Relaxed point defects in Ho6Ni13Si3 (R-3m)

Each is one defect in a periodic cell, named by the atoms that it adds and removes. Nearby atoms may have rearranged, and its site needn't be the most stable one. Unless it was free, the lattice is the bulk crystal's, which may come from another functional.

One interstitial C atom (CHo12Ni26Si6), relaxed in r2SCAN with the lattice free:
45
Lattice="12.3284 0 0 18.4926 3.556 2.4771 36.9851 0.0006 14.862" pbc="T T T"
Ho 12.33 2.033 1.452
Ni 8.189 0.047 2.475
Ni 16.471 0.047 2.475
Ni 14.389 1.178 3.272
Ni 22.599 1.178 3.272
Si 18.494 0.049 3.698
Ho 20.27 2.534 3.934
Ho 29.046 2.534 3.934
Ni 24.658 2.383 4.138
Ni 18.494 1.177 5.745
Ho 22.949 0.988 6.007
Ho 26.367 0.988 6.007
Ni 30.822 3.543 6.132
Ni 28.748 2.366 6.62
Ni 32.897 2.366 6.62
Ni 34.959 3.512 7.43
Ni 39.014 3.512 7.43
Ho 30.822 1.58 8.48
Si 27.74 1.778 8.664
Si 33.904 1.778 8.664
Ho 36.986 1.975 8.847
Ni 28.794 0.044 9.898
Ni 32.85 0.044 9.898
Ni 39.103 3.556 9.902
C 43.151 3.556 9.902
Ni 47.198 3.556 9.902
Ni 34.912 1.19 10.707
Ni 39.061 1.19 10.707
Ni 36.986 0.013 11.196
Ho 41.442 2.568 11.321
Ho 44.86 2.568 11.321
Ni 49.315 2.378 11.583
Ni 43.151 1.173 13.189
Ho 38.763 1.022 13.394
Ho 47.539 1.022 13.394
Si 49.315 3.507 13.63
Ni 45.21 2.378 14.056
Ni 53.42 2.378 14.056
Ni 51.338 3.509 14.853
Ni 59.62 3.509 14.853
Ho 55.479 1.523 15.876
Si 46.233 1.778 16.095
Si 52.397 1.778 16.095
Ni 59.547 3.556 17.333
Ni 63.74 3.556 17.333
